Relaxed structures: P63/mmc Zr2InN(0001) on I4/mmm Ba2PbO4(001)

12 cells of Zr2InN(0001) on 6 of Ba2PbO4(001), with [11-20] along [2-10]; the film is strained by +3.2% and −3.7% in the plane and +0.3% along its normal. The learned potential PET-MAD placed the film on the substrate, for up to three pairs of terminations. DFT then relaxed up to 6 Å on each side of the interface, with the rest of the substrate held and the rest of the film rigid, and the same atoms of each slab alone.

The strained slab of P63/mmc Zr2InN(0001) alone (24 In, 24 N and 48 Zr atoms), relaxed in r2SCAN+rVV10:
96
Lattice="4.3103 8.6206 0 -8.6206 8.6206 0 0 0 25.6" pbc="T T F"
Zr -3.863 4.919 6.607
Zr -0.631 4.92 6.607
Zr -5.659 7.793 6.607
Zr -2.426 7.793 6.607
Zr 0.806 7.793 6.607
Zr -7.455 10.666 6.607
Zr -4.223 10.666 6.607
Zr -0.99 10.666 6.607
Zr 2.243 10.667 6.607
Zr -6.019 13.54 6.607
Zr -2.786 13.54 6.607
Zr -4.582 16.414 6.607
N -0.513 3.002 7.854
N -5.542 5.875 7.854
N -2.309 5.875 7.854
N 0.924 5.875 7.854
N -7.338 8.749 7.854
N -4.105 8.749 7.854
N -0.872 8.749 7.854
N 2.36 8.749 7.854
N -5.901 11.622 7.854
N -2.668 11.622 7.854
N 0.564 11.622 7.854
N -4.464 14.496 7.854
Zr -0.385 1.089 9.075
Zr -2.181 3.962 9.075
Zr 1.052 3.962 9.075
Zr -3.977 6.836 9.075
Zr -0.744 6.836 9.075
Zr 2.489 6.836 9.075
Zr -5.773 9.71 9.075
Zr -2.54 9.71 9.075
Zr 0.693 9.71 9.075
Zr -4.336 12.583 9.075
Zr -1.103 12.583 9.075
Zr -2.899 15.457 9.075
In -2.008 2.074 11.548
In -3.804 4.948 11.548
In -0.571 4.948 11.548
In -5.6 7.821 11.548
In -2.367 7.821 11.548
In 0.865 7.821 11.548
In -7.396 10.695 11.548
In -4.163 10.695 11.548
In -0.931 10.695 11.548
In -5.959 13.568 11.548
In -2.727 13.568 11.548
In -4.523 16.442 11.548
Zr -0.389 1.09 14.022
Zr -2.185 3.964 14.022
Zr 1.048 3.964 14.022
Zr -3.981 6.837 14.022
Zr -0.748 6.838 14.022
Zr 2.485 6.838 14.022
Zr -5.777 9.711 14.022
Zr -2.544 9.711 14.022
Zr 0.689 9.711 14.022
Zr -4.34 12.585 14.022
Zr -1.107 12.585 14.022
Zr -2.903 15.458 14.022
N -0.506 3.007 15.292
N -5.535 5.881 15.292
N -2.302 5.881 15.292
N 0.931 5.881 15.292
N -7.331 8.754 15.292
N -4.098 8.754 15.292
N -0.865 8.754 15.292
N 2.368 8.754 15.292
N -5.894 11.628 15.292
N -2.661 11.628 15.292
N 0.572 11.628 15.292
N -4.457 14.501 15.292
Zr -3.86 4.922 16.52
Zr -0.627 4.922 16.52
Zr -5.656 7.795 16.52
Zr -2.423 7.796 16.52
Zr 0.81 7.796 16.52
Zr -7.452 10.669 16.52
Zr -4.219 10.669 16.52
Zr -0.986 10.669 16.52
Zr 2.246 10.669 16.52
Zr -6.015 13.543 16.52
Zr -2.782 13.543 16.52
Zr -4.578 16.416 16.52
In -0.412 1.068 19.024
In -2.208 3.941 19.024
In 1.024 3.941 19.024
In -4.004 6.815 19.024
In -0.772 6.815 19.024
In 2.461 6.815 19.024
In -5.8 9.688 19.024
In -2.567 9.688 19.024
In 0.665 9.688 19.024
In -4.364 12.562 19.024
In -1.131 12.562 19.024
In -2.927 15.435 19.024
